Relaxed structures from a DFT study of an adlayer of CH3O on Pt(111)

They can include metastable forms and reference structures, such as a clean host or a free molecule. Learned potentials proposed many of the starting structures, and made any amorphous part.

A slab (CH3OPt76), relaxed in rev-vdW-DF2 with the first 38 atoms held:
81
Lattice="12.1874 0 0 -6.0937 10.5546 0 0 0 25" pbc="T T F"
Pt 0 0 6
Pt 4.811 0.555 6
Pt 9.622 1.111 6
Pt 2.245 1.667 6
Pt 7.056 2.222 6
Pt -0.321 2.777 6
Pt 4.49 3.333 6
Pt 9.301 3.889 6
Pt 1.924 4.444 6
Pt 6.735 5 6
Pt -0.641 5.555 6
Pt 4.169 6.111 6
Pt -3.207 6.666 6
Pt 1.604 7.222 6
Pt 6.414 7.777 6
Pt -0.962 8.333 6
Pt 3.849 8.888 6
Pt -3.528 9.444 6
Pt 1.283 9.999 6
Pt 3.207 0.37 8.283
Pt 8.018 0.926 8.283
Pt 0.641 1.481 8.283
Pt 5.452 2.037 8.283
Pt 10.263 2.592 8.283
Pt 2.886 3.148 8.283
Pt 7.697 3.703 8.283
Pt 0.321 4.259 8.283
Pt 5.132 4.814 8.283
Pt -2.245 5.37 8.283
Pt 2.566 5.925 8.283
Pt 7.377 6.481 8.283
Pt 0 7.036 8.283
Pt 4.811 7.592 8.283
Pt -2.566 8.147 8.283
Pt 2.245 8.703 8.283
Pt -5.132 9.258 8.283
Pt -0.321 9.814 8.283
Pt 4.49 10.369 8.283
Pt 1.597 0.181 10.536
Pt 6.412 0.734 10.535
Pt 11.22 1.301 10.537
Pt 3.847 1.841 10.538
Pt 8.655 2.406 10.537
Pt 1.282 2.961 10.539
Pt -1.278 4.08 10.537
Pt 3.534 4.62 10.537
Pt 8.337 5.189 10.549
Pt 0.976 5.741 10.536
Pt 5.784 6.293 10.547
Pt 3.217 7.41 10.538
Pt -4.17 7.952 10.548
Pt 0.651 8.512 10.534
Pt -1.919 9.617 10.538
Pt 2.891 10.189 10.536
Pt 6.099 3.522 10.579
Pt -1.603 6.847 10.577
Pt 5.459 9.067 10.578
Pt -0.012 0.07 12.849
Pt 4.814 0.55 12.841
Pt 9.626 1.124 12.849
Pt 2.242 1.674 12.838
Pt 7.064 2.161 12.846
Pt -0.313 2.79 12.843
Pt 4.447 3.295 12.846
Pt 9.323 3.874 12.807
Pt 1.929 4.443 12.839
Pt 6.681 4.858 12.83
Pt -0.568 5.541 12.849
Pt 4.153 6.108 12.806
Pt -3.044 6.687 12.823
Pt 1.622 7.23 12.845
Pt 6.327 7.907 12.825
Pt -0.9 8.364 12.848
Pt 3.802 8.926 12.85
Pt -3.516 9.473 12.804
Pt 1.292 10.001 12.839
O 7.379 6.482 14.116
C 7.371 6.479 15.559
H 7.984 5.637 15.909
H 6.333 6.366 15.902
H 7.79 7.432 15.911

A slab (CH3OPt76), relaxed in rev-vdW-DF2 with the first 38 atoms held:
81
Lattice="12.1874 0 0 -6.0937 10.5546 0 0 0 25" pbc="T T F"
Pt 0 0 6
Pt 4.811 0.555 6
Pt 9.622 1.111 6
Pt 2.245 1.667 6
Pt 7.056 2.222 6
Pt -0.321 2.777 6
Pt 4.49 3.333 6
Pt 9.301 3.889 6
Pt 1.924 4.444 6
Pt 6.735 5 6
Pt -0.641 5.555 6
Pt 4.169 6.111 6
Pt -3.207 6.666 6
Pt 1.604 7.222 6
Pt 6.414 7.777 6
Pt -0.962 8.333 6
Pt 3.849 8.888 6
Pt -3.528 9.444 6
Pt 1.283 9.999 6
Pt 3.207 0.37 8.283
Pt 8.018 0.926 8.283
Pt 0.641 1.481 8.283
Pt 5.452 2.037 8.283
Pt 10.263 2.592 8.283
Pt 2.886 3.148 8.283
Pt 7.697 3.703 8.283
Pt 0.321 4.259 8.283
Pt 5.132 4.814 8.283
Pt -2.245 5.37 8.283
Pt 2.566 5.925 8.283
Pt 7.377 6.481 8.283
Pt 0 7.036 8.283
Pt 4.811 7.592 8.283
Pt -2.566 8.147 8.283
Pt 2.245 8.703 8.283
Pt -5.132 9.258 8.283
Pt -0.321 9.814 8.283
Pt 4.49 10.369 8.283
Pt 1.603 0.189 10.541
Pt 6.423 0.742 10.54
Pt 11.222 1.314 10.54
Pt 3.847 1.837 10.52
Pt 8.662 2.422 10.541
Pt 1.285 2.97 10.539
Pt 6.096 3.526 10.544
Pt -1.287 4.091 10.539
Pt 3.537 4.633 10.544
Pt 0.972 5.749 10.543
Pt 5.781 6.306 10.537
Pt -1.592 6.853 10.535
Pt -4.15 7.97 10.53
Pt 0.669 8.518 10.54
Pt 5.449 9.093 10.53
Pt -1.909 9.625 10.537
Pt 2.891 10.19 10.537
Pt 8.306 5.191 10.614
Pt 3.242 7.381 10.615
Pt 0.013 0.061 12.839
Pt 4.836 0.555 12.838
Pt 9.631 1.157 12.842
Pt 2.238 1.688 12.838
Pt 7.071 2.247 12.823
Pt -0.314 2.818 12.837
Pt 4.465 3.258 12.765
Pt 1.937 4.47 12.823
Pt -0.611 5.589 12.844
Pt -3.139 6.731 12.847
Pt 6.463 7.886 12.781
Pt -0.925 8.364 12.837
Pt -3.494 9.486 12.835
Pt 1.304 10.032 12.846
Pt 9.344 3.915 12.853
Pt 6.822 5.077 12.881
Pt 4.174 6.222 12.882
Pt 1.606 7.264 12.858
Pt 3.861 8.979 12.852
O 5.359 5.331 14.426
H 6.12 7.087 15.314
C 5.691 6.105 15.588
H 6.423 5.533 16.177
H 4.768 6.255 16.169

A slab (CH3OPt76), relaxed in rev-vdW-DF2 with the first 38 atoms held:
81
Lattice="12.1874 0 0 -6.0937 10.5546 0 0 0 25" pbc="T T F"
Pt 0 0 6
Pt 4.811 0.555 6
Pt 9.622 1.111 6
Pt 2.245 1.667 6
Pt 7.056 2.222 6
Pt -0.321 2.777 6
Pt 4.49 3.333 6
Pt 9.301 3.889 6
Pt 1.924 4.444 6
Pt 6.735 5 6
Pt -0.641 5.555 6
Pt 4.169 6.111 6
Pt -3.207 6.666 6
Pt 1.604 7.222 6
Pt 6.414 7.777 6
Pt -0.962 8.333 6
Pt 3.849 8.888 6
Pt -3.528 9.444 6
Pt 1.283 9.999 6
Pt 3.207 0.37 8.283
Pt 8.018 0.926 8.283
Pt 0.641 1.481 8.283
Pt 5.452 2.037 8.283
Pt 10.263 2.592 8.283
Pt 2.886 3.148 8.283
Pt 7.697 3.703 8.283
Pt 0.321 4.259 8.283
Pt 5.132 4.814 8.283
Pt -2.245 5.37 8.283
Pt 2.566 5.925 8.283
Pt 7.377 6.481 8.283
Pt 0 7.036 8.283
Pt 4.811 7.592 8.283
Pt -2.566 8.147 8.283
Pt 2.245 8.703 8.283
Pt -5.132 9.258 8.283
Pt -0.321 9.814 8.283
Pt 4.49 10.369 8.283
Pt 1.61 0.19 10.547
Pt 11.232 1.303 10.544
Pt 3.855 1.861 10.537
Pt 8.67 2.408 10.535
Pt 6.114 3.525 10.527
Pt -1.256 4.073 10.54
Pt 3.524 4.649 10.527
Pt 8.355 5.181 10.537
Pt 0.966 5.745 10.538
Pt 5.773 6.3 10.539
Pt -1.595 6.852 10.54
Pt 3.204 7.424 10.539
Pt -4.17 7.947 10.516
Pt 0.644 8.529 10.541
Pt 5.453 9.08 10.54
Pt -1.919 9.636 10.548
Pt 2.88 10.2 10.54
Pt 6.38 0.743 10.611
Pt 1.314 2.933 10.612
Pt 0.004 0.024 12.828
Pt 9.645 1.142 12.845
Pt 7.113 2.28 12.842
Pt 4.542 3.449 12.769
Pt 9.336 3.917 12.836
Pt 1.938 4.521 12.847
Pt 6.771 5.042 12.832
Pt -0.62 5.582 12.845
Pt 4.182 6.172 12.837
Pt -3.183 6.67 12.835
Pt 1.615 7.262 12.842
Pt 6.412 7.801 12.835
Pt -0.943 8.349 12.827
Pt 3.854 8.926 12.837
Pt -3.547 9.383 12.767
Pt 4.875 0.627 12.894
Pt 2.259 1.757 12.894
Pt -0.317 2.814 12.858
Pt 1.317 10.024 12.852
O 3.571 1.203 14.498
H -3.333 9.887 15.061
C 3.167 0.272 15.501
H 4.047 0.025 16.116
H 2.386 0.745 16.115

A slab (CH3OPt76), relaxed in rev-vdW-DF2 with the first 38 atoms held:
81
Lattice="12.1874 0 0 -6.0937 10.5546 0 0 0 25" pbc="T T F"
Pt 0 0 6
Pt 4.811 0.555 6
Pt 9.622 1.111 6
Pt 2.245 1.667 6
Pt 7.056 2.222 6
Pt -0.321 2.777 6
Pt 4.49 3.333 6
Pt 9.301 3.889 6
Pt 1.924 4.444 6
Pt 6.735 5 6
Pt -0.641 5.555 6
Pt 4.169 6.111 6
Pt -3.207 6.666 6
Pt 1.604 7.222 6
Pt 6.414 7.777 6
Pt -0.962 8.333 6
Pt 3.849 8.888 6
Pt -3.528 9.444 6
Pt 1.283 9.999 6
Pt 3.207 0.37 8.283
Pt 8.018 0.926 8.283
Pt 0.641 1.481 8.283
Pt 5.452 2.037 8.283
Pt 10.263 2.592 8.283
Pt 2.886 3.148 8.283
Pt 7.697 3.703 8.283
Pt 0.321 4.259 8.283
Pt 5.132 4.814 8.283
Pt -2.245 5.37 8.283
Pt 2.566 5.925 8.283
Pt 7.377 6.481 8.283
Pt 0 7.036 8.283
Pt 4.811 7.592 8.283
Pt -2.566 8.147 8.283
Pt 2.245 8.703 8.283
Pt -5.132 9.258 8.283
Pt -0.321 9.814 8.283
Pt 4.49 10.369 8.283
Pt 1.609 0.181 10.536
Pt 6.419 0.741 10.54
Pt 11.23 1.296 10.542
Pt 8.666 2.411 10.533
Pt 1.287 2.962 10.54
Pt -1.275 4.075 10.54
Pt 8.345 5.182 10.534
Pt 0.969 5.743 10.534
Pt 5.776 6.296 10.541
Pt -1.597 6.851 10.54
Pt 3.208 7.408 10.534
Pt -4.166 7.958 10.54
Pt 0.644 8.52 10.543
Pt 5.455 9.073 10.541
Pt -1.922 9.627 10.536
Pt 2.889 10.187 10.54
Pt 3.857 1.859 10.564
Pt 6.083 3.516 10.581
Pt 3.541 4.617 10.581
Pt 0.004 0.013 12.837
Pt 4.83 0.538 12.821
Pt 9.637 1.121 12.837
Pt 2.232 1.665 12.821
Pt 7.096 2.222 12.823
Pt -0.317 2.792 12.838
Pt 9.316 3.902 12.835
Pt 1.906 4.47 12.824
Pt 6.769 5.032 12.822
Pt -0.635 5.572 12.837
Pt 4.177 6.157 12.824
Pt -3.189 6.68 12.835
Pt 1.613 7.237 12.835
Pt 6.429 7.796 12.837
Pt -0.95 8.338 12.839
Pt 3.86 8.909 12.835
Pt -3.518 9.453 12.835
Pt 1.299 10.007 12.838
Pt 4.503 3.354 12.931
O 4.521 3.396 14.911
H 4.631 1.353 15.358
H 2.977 2.057 15.362
C 4.046 2.272 15.594
H 4.142 2.489 16.673

A slab (CH3OPt76), relaxed in rev-vdW-DF2 with the first 38 atoms held:
81
Lattice="12.1874 0 0 -6.0937 10.5546 0 0 0 25" pbc="T T F"
Pt 0 0 6
Pt 4.811 0.555 6
Pt 9.622 1.111 6
Pt 2.245 1.667 6
Pt 7.056 2.222 6
Pt -0.321 2.777 6
Pt 4.49 3.333 6
Pt 9.301 3.889 6
Pt 1.924 4.444 6
Pt 6.735 5 6
Pt -0.641 5.555 6
Pt 4.169 6.111 6
Pt -3.207 6.666 6
Pt 1.604 7.222 6
Pt 6.414 7.777 6
Pt -0.962 8.333 6
Pt 3.849 8.888 6
Pt -3.528 9.444 6
Pt 1.283 9.999 6
Pt 3.207 0.37 8.283
Pt 8.018 0.926 8.283
Pt 0.641 1.481 8.283
Pt 5.452 2.037 8.283
Pt 10.263 2.592 8.283
Pt 2.886 3.148 8.283
Pt 7.697 3.703 8.283
Pt 0.321 4.259 8.283
Pt 5.132 4.814 8.283
Pt -2.245 5.37 8.283
Pt 2.566 5.925 8.283
Pt 7.377 6.481 8.283
Pt 0 7.036 8.283
Pt 4.811 7.592 8.283
Pt -2.566 8.147 8.283
Pt 2.245 8.703 8.283
Pt -5.132 9.258 8.283
Pt -0.321 9.814 8.283
Pt 4.49 10.369 8.283
Pt 1.598 0.164 10.538
Pt 6.407 0.748 10.521
Pt 11.232 1.285 10.543
Pt 3.845 1.841 10.538
Pt 8.665 2.401 10.538
Pt 1.283 2.952 10.536
Pt 6.097 3.517 10.541
Pt -1.264 4.07 10.541
Pt 3.528 4.609 10.531
Pt 8.354 5.176 10.54
Pt 5.795 6.288 10.531
Pt -1.59 6.841 10.541
Pt 3.217 7.396 10.537
Pt -4.161 7.956 10.535
Pt 0.652 8.511 10.545
Pt -1.92 9.621 10.539
Pt 2.89 10.175 10.544
Pt 0.988 5.767 10.612
Pt 5.421 9.057 10.611
Pt 4.801 0.551 12.842
Pt 9.637 1.107 12.821
Pt 2.26 1.636 12.836
Pt 7.074 2.237 12.842
Pt -0.306 2.755 12.841
Pt 4.513 3.301 12.842
Pt 9.328 3.881 12.836
Pt 1.95 4.368 12.848
Pt 6.777 4.976 12.843
Pt 4.238 6.032 12.784
Pt -3.175 6.652 12.838
Pt -0.949 8.322 12.822
Pt -3.508 9.431 12.843
Pt 1.231 10.08 12.766
Pt -0.639 5.526 12.851
Pt 1.629 7.119 12.878
Pt 6.49 7.738 12.851
Pt 3.946 8.845 12.874
Pt -6.058 10.55 12.853
O 2.566 8.27 14.412
H 3.703 6.753 15.334
C 3.054 7.61 15.59
H 2.185 7.258 16.166
H 3.626 8.346 16.174

A slab (C4H12O4Pt76), relaxed in rev-vdW-DF2 with the first 38 atoms held:
96
Lattice="12.1874 0 0 -6.0937 10.5546 0 0 0 25" pbc="T T F"
Pt 0 0 6
Pt 4.811 0.555 6
Pt 9.622 1.111 6
Pt 2.245 1.667 6
Pt 7.056 2.222 6
Pt -0.321 2.777 6
Pt 4.49 3.333 6
Pt 9.301 3.889 6
Pt 1.924 4.444 6
Pt 6.735 5 6
Pt -0.641 5.555 6
Pt 4.169 6.111 6
Pt -3.207 6.666 6
Pt 1.604 7.222 6
Pt 6.414 7.777 6
Pt -0.962 8.333 6
Pt 3.849 8.888 6
Pt -3.528 9.444 6
Pt 1.283 9.999 6
Pt 3.207 0.37 8.283
Pt 8.018 0.926 8.283
Pt 0.641 1.481 8.283
Pt 5.452 2.037 8.283
Pt 10.263 2.592 8.283
Pt 2.886 3.148 8.283
Pt 7.697 3.703 8.283
Pt 0.321 4.259 8.283
Pt 5.132 4.814 8.283
Pt -2.245 5.37 8.283
Pt 2.566 5.925 8.283
Pt 7.377 6.481 8.283
Pt 0 7.036 8.283
Pt 4.811 7.592 8.283
Pt -2.566 8.147 8.283
Pt 2.245 8.703 8.283
Pt -5.132 9.258 8.283
Pt -0.321 9.814 8.283
Pt 4.49 10.369 8.283
Pt 1.618 0.176 10.523
Pt 11.236 1.282 10.527
Pt 3.852 1.851 10.517
Pt 1.286 2.958 10.515
Pt 6.093 3.518 10.528
Pt -4.158 7.956 10.514
Pt 2.889 10.171 10.525
Pt 6.431 0.731 10.563
Pt 8.665 2.411 10.559
Pt -1.295 4.058 10.56
Pt 3.537 4.648 10.569
Pt 8.36 5.167 10.552
Pt 0.978 5.743 10.562
Pt 5.767 6.3 10.561
Pt -1.581 6.862 10.566
Pt 3.218 7.407 10.557
Pt 0.648 8.515 10.573
Pt 5.455 9.07 10.57
Pt -1.899 9.618 10.559
Pt 0.07 0.021 12.846
Pt 4.778 0.609 12.828
Pt 9.653 1.117 12.787
Pt 2.262 1.655 12.837
Pt 7.044 2.28 12.829
Pt -0.289 2.739 12.823
Pt 4.497 3.313 12.833
Pt 1.921 4.355 12.832
Pt 6.755 5.007 12.809
Pt -0.636 5.495 12.813
Pt -3.205 6.675 12.808
Pt 1.58 7.073 12.809
Pt 6.506 7.782 12.834
Pt 4.015 8.911 12.805
Pt -3.513 9.457 12.825
Pt 1.224 10.137 12.813
Pt 9.321 3.905 12.941
Pt 4.212 6.058 12.905
Pt -0.964 8.325 12.907
O 2.274 8.705 14.092
O 9.288 3.85 14.931
O 4.168 6.208 14.895
O -0.881 8.275 14.905
H -1.356 5.202 15.369
H 5.985 5.285 15.385
H -3.007 5.902 15.353
H -2.731 9.136 15.386
H -1.334 10.263 15.398
H 4.536 4.228 15.471
C 2.279 8.694 15.537
C -2.424 4.984 15.6
C 4.9 5.266 15.634
C -1.644 9.216 15.613
H 2.938 7.875 15.859
H 1.243 8.526 15.867
H 2.655 9.667 15.884
H -2.52 4.782 16.684
H 4.777 5.525 16.702
H -1.493 9.013 16.69

A slab (C4H12O4Pt76), relaxed in rev-vdW-DF2 with the first 38 atoms held:
96
Lattice="12.1874 0 0 -6.0937 10.5546 0 0 0 25" pbc="T T F"
Pt 0 0 6
Pt 4.811 0.555 6
Pt 9.622 1.111 6
Pt 2.245 1.667 6
Pt 7.056 2.222 6
Pt -0.321 2.777 6
Pt 4.49 3.333 6
Pt 9.301 3.889 6
Pt 1.924 4.444 6
Pt 6.735 5 6
Pt -0.641 5.555 6
Pt 4.169 6.111 6
Pt -3.207 6.666 6
Pt 1.604 7.222 6
Pt 6.414 7.777 6
Pt -0.962 8.333 6
Pt 3.849 8.888 6
Pt -3.528 9.444 6
Pt 1.283 9.999 6
Pt 3.207 0.37 8.283
Pt 8.018 0.926 8.283
Pt 0.641 1.481 8.283
Pt 5.452 2.037 8.283
Pt 10.263 2.592 8.283
Pt 2.886 3.148 8.283
Pt 7.697 3.703 8.283
Pt 0.321 4.259 8.283
Pt 5.132 4.814 8.283
Pt -2.245 5.37 8.283
Pt 2.566 5.925 8.283
Pt 7.377 6.481 8.283
Pt 0 7.036 8.283
Pt 4.811 7.592 8.283
Pt -2.566 8.147 8.283
Pt 2.245 8.703 8.283
Pt -5.132 9.258 8.283
Pt -0.321 9.814 8.283
Pt 4.49 10.369 8.283
Pt 1.608 0.169 10.518
Pt 3.851 1.847 10.517
Pt 8.652 2.394 10.524
Pt 1.275 2.954 10.528
Pt 6.096 3.513 10.528
Pt -1.279 4.062 10.529
Pt 8.342 5.184 10.518
Pt -4.164 7.957 10.522
Pt 0.637 8.51 10.548
Pt 2.883 10.164 10.523
Pt 6.418 0.725 10.573
Pt 11.231 1.291 10.57
Pt 3.529 4.628 10.604
Pt 0.967 5.737 10.559
Pt 5.758 6.287 10.571
Pt -1.592 6.85 10.604
Pt 3.215 7.391 10.551
Pt 5.441 9.065 10.567
Pt -1.908 9.609 10.573
Pt 4.763 0.588 12.847
Pt 9.573 1.092 12.805
Pt 2.257 1.633 12.805
Pt -0.386 2.628 12.821
Pt 4.554 3.278 12.849
Pt 9.277 3.87 12.807
Pt 2.057 4.386 12.8
Pt 6.773 4.977 12.838
Pt -0.759 5.609 12.804
Pt -3.274 6.658 12.841
Pt 1.559 7.101 12.759
Pt 6.476 7.766 12.839
Pt 3.99 8.9 12.803
Pt -3.539 9.445 12.848
Pt 1.199 10.107 12.807
Pt 7.049 2.259 12.854
Pt 4.254 6.067 12.932
Pt -1.031 8.367 12.934
Pt -6.024 10.514 12.857
O 0.322 4.252 14.144
O 2.251 8.704 14.101
O 4.111 6.199 14.919
O -0.836 8.344 14.922
H 4.536 4.229 15.497
H 5.936 5.351 15.501
H -2.568 7.316 15.505
C 2.259 8.717 15.544
H -2.702 9.105 15.496
C 0.351 4.328 15.578
C 4.843 5.28 15.689
C -2.009 8.258 15.69
H 0.774 5.303 15.868
H 2.889 7.88 15.877
H 1.218 8.605 15.88
H 2.677 9.68 15.874
H 0.979 3.51 15.96
H -0.677 4.229 15.956
H 4.65 5.522 16.751
H -1.702 8.291 16.753

A slab (C4H12O4Pt76), relaxed in rev-vdW-DF2 with the first 38 atoms held:
96
Lattice="12.1874 0 0 -6.0937 10.5546 0 0 0 25" pbc="T T F"
Pt 0 0 6
Pt 4.811 0.555 6
Pt 9.622 1.111 6
Pt 2.245 1.667 6
Pt 7.056 2.222 6
Pt -0.321 2.777 6
Pt 4.49 3.333 6
Pt 9.301 3.889 6
Pt 1.924 4.444 6
Pt 6.735 5 6
Pt -0.641 5.555 6
Pt 4.169 6.111 6
Pt -3.207 6.666 6
Pt 1.604 7.222 6
Pt 6.414 7.777 6
Pt -0.962 8.333 6
Pt 3.849 8.888 6
Pt -3.528 9.444 6
Pt 1.283 9.999 6
Pt 3.207 0.37 8.283
Pt 8.018 0.926 8.283
Pt 0.641 1.481 8.283
Pt 5.452 2.037 8.283
Pt 10.263 2.592 8.283
Pt 2.886 3.148 8.283
Pt 7.697 3.703 8.283
Pt 0.321 4.259 8.283
Pt 5.132 4.814 8.283
Pt -2.245 5.37 8.283
Pt 2.566 5.925 8.283
Pt 7.377 6.481 8.283
Pt 0 7.036 8.283
Pt 4.811 7.592 8.283
Pt -2.566 8.147 8.283
Pt 2.245 8.703 8.283
Pt -5.132 9.258 8.283
Pt -0.321 9.814 8.283
Pt 4.49 10.369 8.283
Pt 1.613 0.168 10.518
Pt 3.855 1.849 10.517
Pt 8.658 2.394 10.524
Pt 1.278 2.954 10.527
Pt 6.101 3.514 10.53
Pt -1.275 4.063 10.528
Pt 8.348 5.184 10.517
Pt -4.159 7.955 10.52
Pt 2.887 10.163 10.524
Pt 6.424 0.727 10.573
Pt 11.237 1.29 10.571
Pt 3.533 4.629 10.604
Pt 0.97 5.738 10.561
Pt 5.763 6.288 10.57
Pt -1.588 6.85 10.604
Pt 3.218 7.392 10.551
Pt 0.637 8.512 10.558
Pt 5.446 9.064 10.567
Pt -1.907 9.613 10.565
Pt 4.774 0.59 12.844
Pt 9.583 1.092 12.806
Pt 2.265 1.631 12.803
Pt -0.376 2.627 12.822
Pt 9.287 3.871 12.806
Pt 2.065 4.383 12.802
Pt 6.782 4.98 12.837
Pt -0.752 5.61 12.804
Pt -3.26 6.66 12.84
Pt 1.571 7.098 12.763
Pt 6.488 7.764 12.84
Pt 4.002 8.899 12.803
Pt -3.524 9.437 12.842
Pt 1.213 10.114 12.812
Pt 7.06 2.263 12.856
Pt 4.564 3.279 12.851
Pt 4.263 6.065 12.93
Pt -0.998 8.371 12.936
Pt -6.013 10.511 12.857
O 0.329 4.245 14.143
O 2.268 8.696 14.102
O 4.128 6.199 14.918
O -0.859 8.311 14.931
H 4.56 4.233 15.498
H 5.958 5.356 15.497
C 2.272 8.691 15.544
H -2.731 9.09 15.468
H -1.38 10.273 15.454
C 0.35 4.306 15.578
C 4.865 5.284 15.687
C -1.644 9.213 15.666
H -0.682 4.224 15.95
H 0.789 5.269 15.88
H 2.929 7.872 15.87
H 1.235 8.534 15.874
H 2.655 9.663 15.888
H 0.961 3.472 15.956
H 4.675 5.529 16.75
H -1.456 9.007 16.738

A slab (C4H12O4Pt76), relaxed in rev-vdW-DF2 with the first 38 atoms held:
96
Lattice="12.1874 0 0 -6.0937 10.5546 0 0 0 25" pbc="T T F"
Pt 0 0 6
Pt 4.811 0.555 6
Pt 9.622 1.111 6
Pt 2.245 1.667 6
Pt 7.056 2.222 6
Pt -0.321 2.777 6
Pt 4.49 3.333 6
Pt 9.301 3.889 6
Pt 1.924 4.444 6
Pt 6.735 5 6
Pt -0.641 5.555 6
Pt 4.169 6.111 6
Pt -3.207 6.666 6
Pt 1.604 7.222 6
Pt 6.414 7.777 6
Pt -0.962 8.333 6
Pt 3.849 8.888 6
Pt -3.528 9.444 6
Pt 1.283 9.999 6
Pt 3.207 0.37 8.283
Pt 8.018 0.926 8.283
Pt 0.641 1.481 8.283
Pt 5.452 2.037 8.283
Pt 10.263 2.592 8.283
Pt 2.886 3.148 8.283
Pt 7.697 3.703 8.283
Pt 0.321 4.259 8.283
Pt 5.132 4.814 8.283
Pt -2.245 5.37 8.283
Pt 2.566 5.925 8.283
Pt 7.377 6.481 8.283
Pt 0 7.036 8.283
Pt 4.811 7.592 8.283
Pt -2.566 8.147 8.283
Pt 2.245 8.703 8.283
Pt -5.132 9.258 8.283
Pt -0.321 9.814 8.283
Pt 4.49 10.369 8.283
Pt 8.664 2.399 10.523
Pt 6.105 3.512 10.521
Pt -1.267 4.064 10.535
Pt 8.348 5.187 10.521
Pt -4.16 7.96 10.515
Pt 0.645 8.512 10.525
Pt -1.919 9.628 10.522
Pt 2.886 10.165 10.528
Pt 1.617 0.188 10.555
Pt 6.423 0.73 10.565
Pt 11.233 1.292 10.57
Pt 3.838 1.85 10.56
Pt 1.285 2.944 10.558
Pt 3.536 4.632 10.595
Pt 0.965 5.738 10.56
Pt 5.764 6.287 10.572
Pt -1.594 6.831 10.572
Pt 3.216 7.389 10.556
Pt 5.445 9.063 10.56
Pt 4.795 0.561 12.838
Pt 9.58 1.087 12.807
Pt -0.389 2.632 12.82
Pt 4.589 3.292 12.83
Pt 9.294 3.881 12.808
Pt 2.074 4.403 12.785
Pt 6.797 4.98 12.838
Pt -0.758 5.643 12.84
Pt 1.552 7.111 12.763
Pt 6.495 7.766 12.838
Pt -0.986 8.381 12.818
Pt 3.994 8.892 12.806
Pt -3.496 9.41 12.837
Pt 1.204 10.104 12.818
Pt -6.028 10.498 12.841
Pt 2.277 1.628 12.92
Pt 7.073 2.26 12.851
Pt 4.273 6.074 12.932
Pt -3.242 6.676 12.851
O 0.337 4.254 14.119
O 2.243 8.688 14.121
O 2.257 1.775 14.919
O 4.104 6.178 14.919
H 0.861 0.302 15.443
H 4.419 4.171 15.443
H -3.52 10.325 15.449
H 5.868 5.229 15.531
C 0.391 4.293 15.557
C 2.226 8.675 15.56
C 1.903 0.632 15.652
C 4.768 5.2 15.68
H 1.032 3.462 15.888
H -0.632 4.187 15.948
H 0.822 5.259 15.86
H 2.854 7.836 15.894
H 1.185 8.549 15.894
H 2.627 9.633 15.921
H 1.986 0.897 16.724
H 4.547 5.414 16.742

A slab (C6H18O6Pt76), relaxed in rev-vdW-DF2 with the first 38 atoms held:
106
Lattice="12.1874 0 0 -6.0937 10.5546 0 0 0 25" pbc="T T F"
Pt 0 0 6
Pt 4.811 0.555 6
Pt 9.622 1.111 6
Pt 2.245 1.667 6
Pt 7.056 2.222 6
Pt -0.321 2.777 6
Pt 4.49 3.333 6
Pt 9.301 3.889 6
Pt 1.924 4.444 6
Pt 6.735 5 6
Pt -0.641 5.555 6
Pt 4.169 6.111 6
Pt -3.207 6.666 6
Pt 1.604 7.222 6
Pt 6.414 7.777 6
Pt -0.962 8.333 6
Pt 3.849 8.888 6
Pt -3.528 9.444 6
Pt 1.283 9.999 6
Pt 3.207 0.37 8.283
Pt 8.018 0.926 8.283
Pt 0.641 1.481 8.283
Pt 5.452 2.037 8.283
Pt 10.263 2.592 8.283
Pt 2.886 3.148 8.283
Pt 7.697 3.703 8.283
Pt 0.321 4.259 8.283
Pt 5.132 4.814 8.283
Pt -2.245 5.37 8.283
Pt 2.566 5.925 8.283
Pt 7.377 6.481 8.283
Pt 0 7.036 8.283
Pt 4.811 7.592 8.283
Pt -2.566 8.147 8.283
Pt 2.245 8.703 8.283
Pt -5.132 9.258 8.283
Pt -0.321 9.814 8.283
Pt 4.49 10.369 8.283
Pt 1.622 0.186 10.547
Pt 3.834 1.844 10.545
Pt 6.098 3.51 10.516
Pt -1.281 4.064 10.548
Pt 8.359 5.172 10.543
Pt 0.969 5.74 10.54
Pt 3.218 7.39 10.54
Pt -4.167 7.955 10.506
Pt 0.635 8.517 10.549
Pt 2.885 10.167 10.514
Pt 6.426 0.729 10.557
Pt 11.232 1.29 10.559
Pt 8.666 2.42 10.56
Pt 1.281 2.94 10.551
Pt 3.528 4.627 10.586
Pt 5.761 6.283 10.569
Pt -1.589 6.855 10.595
Pt 5.443 9.057 10.556
Pt -1.908 9.613 10.563
Pt 1.575 7.115 12.747
Pt 4.785 0.591 12.828
Pt 9.584 1.063 12.788
Pt 7.042 2.251 12.84
Pt -0.383 2.624 12.811
Pt 4.567 3.299 12.823
Pt 2.056 4.403 12.771
Pt 6.769 4.984 12.821
Pt -0.736 5.627 12.781
Pt -3.259 6.686 12.821
Pt 6.479 7.76 12.842
Pt 3.989 8.884 12.798
Pt -3.527 9.42 12.827
Pt 1.211 10.109 12.809
Pt -6.041 10.492 12.827
Pt 2.25 1.626 12.927
Pt 9.289 3.869 12.912
Pt 4.262 6.071 12.928
Pt -0.995 8.376 12.934
O 0.349 4.286 14.112
O 2.27 8.711 14.113
O 2.312 1.799 14.928
O 9.476 3.854 14.908
O 4.012 6.172 14.909
O -0.82 8.294 14.927
H -2.998 5.891 15.326
H 4.02 4.122 15.378
H 0.385 1.206 15.521
C 0.422 4.424 15.544
H 7.74 4.85 15.521
H -2.712 8.946 15.541
H -1.455 10.225 15.454
H -4.472 10.461 15.523
C 8.843 4.876 15.63
C 2.289 8.73 15.554
C 1.459 0.988 15.7
H 5.559 4.995 15.683
C 4.457 5.093 15.696
C -1.632 9.152 15.687
H 0.68 5.469 15.777
H 1.201 3.739 15.908
H 2.951 7.918 15.887
H 1.256 8.575 15.898
H 2.67 9.71 15.879
H -0.564 4.164 15.954
H 9.098 4.725 16.697
H 4.131 5.3 16.734
H 1.69 1.206 16.761
H -1.381 8.977 16.752
